Relaxed crystal structures

SrCu16Be7Si8Te32 (P-42m), relaxed in HSEsol:
{"group": "P-42m", "cell": {"a": 11.67, "c": 11.822}, "sites": [["Sr", "1a", 0, 0, 0], ["Be", "1d", 0.5, 0.5, 0], ["Be", "2e", 0.5, 0, 0], ["Be", "4n", 0.2495, 0.2495, 0.4972], ["Si", "1c", 0, 0, 0.5], ["Si", "1b", 0.5, 0.5, 0.5], ["Si", "2f", 0.5, 0, 0.5], ["Si", "4n", 0.2608, 0.2608, 0.0046], ["Cu", "8o", -0.0071, 0.2571, 0.2533], ["Cu", "8o", 0.5007, 0.2508, 0.2517], ["Te", "4n", 0.1525, 0.1525, 0.1492], ["Te", "4n", 0.3855, 0.3855, 0.126], ["Te", "8o", 0.6215, 0.126, 0.121], ["Te", "4n", 0.3718, 0.3718, 0.6211], ["Te", "4n", 0.1274, 0.1274, 0.6231], ["Te", "8o", 0.3747, 0.1256, 0.377]]}

KCu16Be7Si8Te31Br (Cm), relaxed in HSEsol:
{"group": "Cm", "cell": {"a": 16.627, "b": 16.316, "c": 11.793, "beta": 90.12}, "sites": [["K", "2a", 0.0175, 0, 0.0924], ["Be", "2a", 0.5034, 0, -0.0051], ["Be", "4b", 0.2513, 0.2503, -0.0013], ["Be", "2a", 0.2498, 0, 0.5004], ["Be", "2a", 0.7501, 0, 0.4969], ["Be", "4b", -0.0012, 0.2497, 0.5032], ["Si", "2a", -0.0012, 0, 0.5045], ["Si", "2a", 0.5007, 0, 0.5004], ["Si", "4b", 0.2489, 0.2502, 0.5051], ["Si", "2a", 0.2733, 0, -0.0045], ["Si", "2a", 0.7381, 0, 0.0023], ["Si", "4b", -0.0006, 0.2522, 0.9914], ["Cu", "4b", 0.1251, 0.1468, 0.275], ["Cu", "4b", 0.872, 0.1319, 0.2522], ["Cu", "4b", 0.1236, 0.1236, 0.7542], ["Cu", "4b", 0.8734, 0.1244, 0.7532], ["Cu", "4b", 0.3781, 0.1254, 0.251], ["Cu", "4b", 0.6242, 0.1271, 0.2489], ["Cu", "4b", 0.1253, 0.3747, 0.7482], ["Cu", "4b", 0.8751, 0.3753, 0.7499], ["Br", "2a", 0.1874, 0, 0.1467], ["Te", "2a", 0.8384, 0, 0.1516], ["Te", "4b", -0.0015, 0.1268, 0.8745], ["Te", "2a", 0.3928, 0, 0.1231], ["Te", "2a", 0.6141, 0, 0.1229], ["Te", "4b", 0.0007, 0.3806, 0.8718], ["Te", "4b", 0.3743, 0.2481, 0.1188], ["Te", "4b", 0.6265, 0.2515, 0.117], ["Te", "4b", 0.2481, 0.3732, 0.8763], ["Te", "4b", 0.7509, 0.3736, 0.8756], ["Te", "2a", 0.3731, 0, 0.6214], ["Te", "2a", 0.6281, 0, 0.621], ["Te", "4b", 0.0011, 0.3713, 0.378], ["Te", "2a", 0.127, 0, 0.6231], ["Te", "2a", 0.8714, 0, 0.6237], ["Te", "4b", -0.0039, 0.1264, 0.377], ["Te", "4b", 0.2539, 0.1236, 0.3791], ["Te", "4b", 0.7483, 0.1254, 0.3772], ["Te", "4b", 0.122, 0.2475, 0.6254], ["Te", "4b", 0.8762, 0.2489, 0.6252]]}

SrCu16Be7SnSi7Te32 (P-42m), relaxed in HSEsol:
{"group": "P-42m", "cell": {"a": 11.71, "c": 11.835}, "sites": [["Sr", "1a", 0, 0, 0], ["Be", "1d", 0.5, 0.5, 0], ["Be", "2e", 0.5, 0, 0], ["Be", "4n", 0.2462, 0.2462, 0.4984], ["Si", "1c", 0, 0, 0.5], ["Sn", "1b", 0.5, 0.5, 0.5], ["Si", "2f", 0.5, 0, 0.5], ["Si", "4n", 0.261, 0.261, 0.0053], ["Cu", "8o", -0.0068, 0.2571, 0.253], ["Cu", "8o", 0.5003, 0.248, 0.2496], ["Te", "4n", 0.1527, 0.1527, 0.1492], ["Te", "4n", 0.3856, 0.3856, 0.1267], ["Te", "8o", 0.6222, 0.125, 0.1195], ["Te", "4n", 0.3612, 0.3612, 0.6297], ["Te", "4n", 0.1259, 0.1259, 0.6238], ["Te", "8o", 0.3743, 0.1255, 0.3774]]}

SrCu16Be7SnSi7Te32 (P-42m), relaxed in r2SCANh:
{"group": "P-42m", "cell": {"a": 11.808, "c": 11.93}, "sites": [["Sr", "1a", 0, 0, 0], ["Be", "1d", 0.5, 0.5, 0], ["Be", "2e", 0.5, 0, 0], ["Be", "4n", 0.2463, 0.2463, 0.4994], ["Si", "1c", 0, 0, 0.5], ["Sn", "1b", 0.5, 0.5, 0.5], ["Si", "2f", 0.5, 0, 0.5], ["Si", "4n", 0.2605, 0.2605, 0.005], ["Cu", "8o", -0.0059, 0.2572, 0.2533], ["Cu", "8o", 0.5004, 0.2478, 0.2493], ["Te", "4n", 0.1521, 0.1521, 0.1484], ["Te", "4n", 0.3851, 0.3851, 0.1265], ["Te", "8o", 0.6224, 0.1247, 0.12], ["Te", "4n", 0.3615, 0.3615, 0.6306], ["Te", "4n", 0.1255, 0.1255, 0.6245], ["Te", "8o", 0.3748, 0.1255, 0.3776]]}

SrPbCu16Be7Si7Te32 (P-42m), relaxed in HSEsol:
{"group": "P-42m", "cell": {"a": 11.738, "c": 11.877}, "sites": [["Sr", "1a", 0, 0, 0], ["Be", "1d", 0.5, 0.5, 0], ["Be", "2e", 0.5, 0, 0], ["Be", "4n", 0.2451, 0.2451, 0.4975], ["Si", "1c", 0, 0, 0.5], ["Pb", "1b", 0.5, 0.5, 0.5], ["Si", "2f", 0.5, 0, 0.5], ["Si", "4n", 0.2611, 0.2611, 0.0066], ["Cu", "8o", -0.0077, 0.2566, 0.2524], ["Cu", "8o", 0.5011, 0.2469, 0.2494], ["Te", "4n", 0.1533, 0.1533, 0.15], ["Te", "4n", 0.3857, 0.3857, 0.1265], ["Te", "8o", 0.6234, 0.1256, 0.1172], ["Te", "4n", 0.3573, 0.3573, 0.6315], ["Te", "4n", 0.1251, 0.1251, 0.6222], ["Te", "8o", 0.3746, 0.124, 0.3774]]}

SrCu16Be7SnSi7Te32 (Cmm2), relaxed in HSEsol:
{"group": "Cmm2", "cell": {"a": 16.461, "b": 16.641, "c": 11.818}, "sites": [["Sr", "2a", 0, 0, 0.0011], ["Cu", "8f", 0.1243, 0.1272, 0.3139], ["Cu", "8f", 0.1265, 0.3736, 0.3147], ["Cu", "8f", 0.1258, 0.3743, 0.8159], ["Cu", "8f", 0.1333, 0.1256, 0.8114], ["Be", "2b", 0, 0.5, 0.0692], ["Be", "4c", 0.25, 0.25, 0.0663], ["Be", "4d", 0.2464, 0, 0.5645], ["Be", "4e", 0, 0.2461, 0.567], ["Si", "2a", 0, 0, 0.5641], ["Sn", "2b", 0, 0.5, 0.5644], ["Si", "4c", 0.25, 0.25, 0.5596], ["Si", "4d", 0.2561, 0, 0.0722], ["Si", "4e", 0, 0.2642, 0.0635], ["Te", "4d", 0.1252, 0, 0.691], ["Te", "4d", 0.1337, 0, 0.1959], ["Te", "4d", 0.3614, 0, 0.6959], ["Te", "4d", 0.382, 0, 0.1943], ["Te", "4e", 0, 0.1259, 0.442], ["Te", "4e", 0, 0.1694, 0.9035], ["Te", "4e", 0, 0.3612, 0.4358], ["Te", "4e", 0, 0.3882, 0.9422], ["Te", "8f", 0.1259, 0.2506, 0.6861], ["Te", "8f", 0.1269, 0.2507, 0.1871], ["Te", "8f", 0.2486, 0.3736, 0.9471], ["Te", "8f", 0.2485, 0.1226, 0.4404]]}

CaCu16Be7SnSi7Te32 (P-42m), relaxed in HSEsol:
{"group": "P-42m", "cell": {"a": 11.68, "c": 11.841}, "sites": [["Ca", "1a", 0, 0, 0], ["Be", "1d", 0.5, 0.5, 0], ["Be", "2e", 0.5, 0, 0], ["Be", "4n", 0.2462, 0.2462, 0.4994], ["Si", "1c", 0, 0, 0.5], ["Sn", "1b", 0.5, 0.5, 0.5], ["Si", "2f", 0.5, 0, 0.5], ["Si", "4n", 0.2594, 0.2594, 0.004], ["Cu", "8o", -0.0052, 0.2563, 0.2528], ["Cu", "8o", 0.5, 0.2478, 0.2493], ["Te", "4n", 0.147, 0.147, 0.1432], ["Te", "4n", 0.3843, 0.3843, 0.1261], ["Te", "8o", 0.6221, 0.1243, 0.1201], ["Te", "4n", 0.3614, 0.3614, 0.6303], ["Te", "4n", 0.1258, 0.1258, 0.624], ["Te", "8o", 0.3739, 0.1261, 0.3776]]}

PbCu16Be7SnSi7Te32 (P-42m), relaxed in HSEsol:
{"group": "P-42m", "cell": {"a": 11.68, "c": 11.857}, "sites": [["Pb", "1a", 0, 0, 0], ["Be", "1d", 0.5, 0.5, 0], ["Be", "2e", 0.5, 0, 0], ["Be", "4n", 0.2464, 0.2464, 0.4987], ["Si", "1c", 0, 0, 0.5], ["Sn", "1b", 0.5, 0.5, 0.5], ["Si", "2f", 0.5, 0, 0.5], ["Si", "4n", 0.2588, 0.2588, 0.0053], ["Cu", "8o", -0.0064, 0.2573, 0.2538], ["Cu", "8o", 0.5005, 0.2478, 0.2489], ["Te", "4n", 0.1489, 0.1489, 0.1487], ["Te", "4n", 0.3843, 0.3843, 0.1262], ["Te", "8o", 0.6226, 0.1243, 0.1194], ["Te", "4n", 0.3613, 0.3613, 0.6301], ["Te", "4n", 0.1262, 0.1262, 0.6234], ["Te", "8o", 0.3744, 0.1261, 0.3773]]}

Cu16Be7SnGeSi7Te32 (P-42m), relaxed in HSEsol:
{"group": "P-42m", "cell": {"a": 11.67, "c": 11.873}, "sites": [["Sn", "1a", 0, 0, 0], ["Be", "1d", 0.5, 0.5, 0], ["Be", "2e", 0.5, 0, 0], ["Be", "4n", 0.249, 0.249, 0.4978], ["Si", "1c", 0, 0, 0.5], ["Ge", "1b", 0.5, 0.5, 0.5], ["Si", "2f", 0.5, 0, 0.5], ["Si", "4n", 0.2594, 0.2594, 0.0038], ["Cu", "8o", -0.0059, 0.2561, 0.2534], ["Cu", "8o", 0.501, 0.2496, 0.251], ["Te", "4n", 0.1475, 0.1475, 0.1442], ["Te", "4n", 0.3839, 0.3839, 0.1252], ["Te", "8o", 0.6229, 0.1255, 0.1198], ["Te", "4n", 0.3691, 0.3691, 0.6236], ["Te", "4n", 0.1266, 0.1266, 0.6221], ["Te", "8o", 0.374, 0.126, 0.3777]]}

NaCu15ZnBe7Si8Te32 (P1), relaxed in r2SCANh:
{"group": "P1", "cell": {"a": 11.729, "b": 11.733, "c": 11.906, "alpha": 90.04, "beta": 90.05, "gamma": 90.09}, "sites": [["Na", "1a", -0.0049, -0.0077, -0.0082], ["Be", "1a", 0.4996, 0.4996, 0.0003], ["Be", "1a", 0.4999, -0.0009, 0.0001], ["Be", "1a", 0.0023, 0.5031, -0.0016], ["Be", "1a", 0.2522, 0.2465, 0.5008], ["Be", "1a", 0.7502, 0.7513, 0.499], ["Be", "1a", 0.25, 0.7502, 0.5014], ["Be", "1a", 0.748, 0.2513, 0.5028], ["Si", "1a", 0.0029, -0.0022, 0.5017], ["Si", "1a", 0.5, 0.5003, 0.5003], ["Si", "1a", 0.5001, -0.0008, 0.4999], ["Si", "1a", -0.0032, 0.5015, 0.5011], ["Si", "1a", 0.2571, 0.2582, 0.003], ["Si", "1a", 0.7432, 0.7435, 0.006], ["Si", "1a", 0.2578, 0.7434, 0.9938], ["Si", "1a", 0.7414, 0.254, 0.9927], ["Zn", "1a", 1.0005, 0.2533, 0.2488], ["Cu", "1a", 0.2566, 0.0036, 0.7475], ["Cu", "1a", 0.0037, 0.7446, 0.2515], ["Cu", "1a", 0.7445, 0.9965, 0.7485], ["Cu", "1a", 0.9966, 0.7443, 0.7476], ["Cu", "1a", 0.2559, 0.9957, 0.2532], ["Cu", "1a", 0.0037, 0.2559, 0.7475], ["Cu", "1a", 0.7438, 0.0024, 0.2501], ["Cu", "1a", 0.5005, 0.25, 0.2507], ["Cu", "1a", 0.2509, 0.4997, 0.749], ["Cu", "1a", 0.4995, 0.7496, 0.2507], ["Cu", "1a", 0.7492, 0.5012, 0.7495], ["Cu", "1a", 0.501, 0.7495, 0.7495], ["Cu", "1a", 0.2512, 0.5022, 0.2489], ["Cu", "1a", 0.4996, 0.2503, 0.7495], ["Cu", "1a", 0.7482, 0.5004, 0.2525], ["Te", "1a", 0.1419, 0.1335, 0.1312], ["Te", "1a", 0.1445, 0.8563, 0.8587], ["Te", "1a", 0.8583, 0.8577, 0.1396], ["Te", "1a", 0.8582, 0.1429, 0.86], ["Te", "1a", 0.3826, 0.3822, 0.1258], ["Te", "1a", 0.3841, 0.6162, 0.8749], ["Te", "1a", 0.6163, 0.6165, 0.1254], ["Te", "1a", 0.6168, 0.3835, 0.8752], ["Te", "1a", 0.6216, 0.1249, 0.1219], ["Te", "1a", 0.1249, 0.3785, 0.8776], ["Te", "1a", 0.3779, 0.8747, 0.1218], ["Te", "1a", 0.8747, 0.6229, 0.8784], ["Te", "1a", 0.6225, 0.8746, 0.8786], ["Te", "1a", 0.1256, 0.6234, 0.1212], ["Te", "1a", 0.3776, 0.1252, 0.8785], ["Te", "1a", 0.8718, 0.3812, 0.1192], ["Te", "1a", 0.3726, 0.3722, 0.6227], ["Te", "1a", 0.3726, 0.6278, 0.3777], ["Te", "1a", 0.6278, 0.628, 0.6224], ["Te", "1a", 0.627, 0.3721, 0.3779], ["Te", "1a", 0.1277, 0.1272, 0.6253], ["Te", "1a", 0.1278, 0.8718, 0.3756], ["Te", "1a", 0.8731, 0.8734, 0.6248], ["Te", "1a", 0.8706, 0.1239, 0.3783], ["Te", "1a", 0.3747, 0.1261, 0.3771], ["Te", "1a", 0.126, 0.6249, 0.6227], ["Te", "1a", 0.6259, 0.8738, 0.3768], ["Te", "1a", 0.8729, 0.3741, 0.6236], ["Te", "1a", 0.3748, 0.8734, 0.6231], ["Te", "1a", 0.1298, 0.3772, 0.3798], ["Te", "1a", 0.6255, 0.1259, 0.6232], ["Te", "1a", 0.8733, 0.6269, 0.3766]]}

Cu16CdBe7SnSi7Te32 (P-42m), relaxed in HSEsol:
{"group": "P-42m", "cell": {"a": 11.613, "c": 11.88}, "sites": [["Cd", "1a", 0, 0, 0], ["Be", "1d", 0.5, 0.5, 0], ["Be", "2e", 0.5, 0, 0], ["Be", "4n", 0.2466, 0.2466, 0.5006], ["Si", "1c", 0, 0, 0.5], ["Sn", "1b", 0.5, 0.5, 0.5], ["Si", "2f", 0.5, 0, 0.5], ["Si", "4n", 0.2551, 0.2551, 0.0026], ["Cu", "8o", -0.0026, 0.2547, 0.2527], ["Cu", "8o", 0.4998, 0.2473, 0.2481], ["Te", "4n", 0.1369, 0.1369, 0.1365], ["Te", "4n", 0.3813, 0.3813, 0.1248], ["Te", "8o", 0.6229, 0.1227, 0.1208], ["Te", "4n", 0.3618, 0.3618, 0.6315], ["Te", "4n", 0.126, 0.126, 0.6239], ["Te", "8o", 0.3737, 0.1271, 0.3779]]}

Cu16CdBe7SnSi7Te32 (Cm), relaxed in HSEsol:
{"group": "Cm", "cell": {"a": 16.419, "b": 16.428, "c": 11.889, "beta": 89.99}, "sites": [["Cd", "2a", -0.0025, 0, -0.0011], ["Be", "2a", 0.5026, 0, 0.0016], ["Be", "4b", 0.2498, 0.2531, -0.0013], ["Be", "2a", 0.2499, 0, 0.4994], ["Be", "2a", 0.7501, 0, 0.4993], ["Be", "4b", 0, 0.25, 0.5007], ["Si", "2a", -0.0002, 0, 0.5004], ["Si", "2a", 0.5001, 0, 0.5003], ["Si", "4b", 0.2501, 0.2503, 0.4996], ["Sn", "2a", 0.2546, 0, 0.0012], ["Si", "2a", 0.7454, 0, 0.0024], ["Si", "4b", 0, 0.2552, 0.998], ["Cu", "4b", 0.1248, 0.1311, 0.2559], ["Cu", "4b", 0.8741, 0.129, 0.2527], ["Cu", "4b", 0.127, 0.1274, 0.7436], ["Cu", "4b", 0.8713, 0.1257, 0.7471], ["Cu", "4b", 0.3763, 0.1271, 0.2529], ["Cu", "4b", 0.6247, 0.1253, 0.2506], ["Cu", "4b", 0.1248, 0.3758, 0.7497], ["Cu", "4b", 0.8768, 0.3743, 0.7469], ["Te", "2a", 0.1265, 0, 0.1468], ["Te", "2a", 0.8625, 0, 0.137], ["Te", "4b", -0.0001, 0.1371, 0.8635], ["Te", "2a", 0.3905, 0, 0.1341], ["Te", "2a", 0.6203, 0, 0.125], ["Te", "4b", 0, 0.3816, 0.8763], ["Te", "4b", 0.3728, 0.2493, 0.1216], ["Te", "4b", 0.627, 0.2489, 0.1218], ["Te", "4b", 0.2491, 0.3746, 0.8775], ["Te", "4b", 0.7507, 0.3626, 0.8683], ["Te", "2a", 0.3723, 0, 0.6227], ["Te", "2a", 0.6277, 0, 0.6224], ["Te", "4b", 0.0008, 0.3719, 0.3789], ["Te", "2a", 0.1273, 0, 0.6235], ["Te", "2a", 0.8724, 0, 0.6234], ["Te", "4b", -0.001, 0.128, 0.3783], ["Te", "4b", 0.2506, 0.1236, 0.3776], ["Te", "4b", 0.7495, 0.1232, 0.3774], ["Te", "4b", 0.1229, 0.252, 0.621], ["Te", "4b", 0.8771, 0.2496, 0.6212]]}
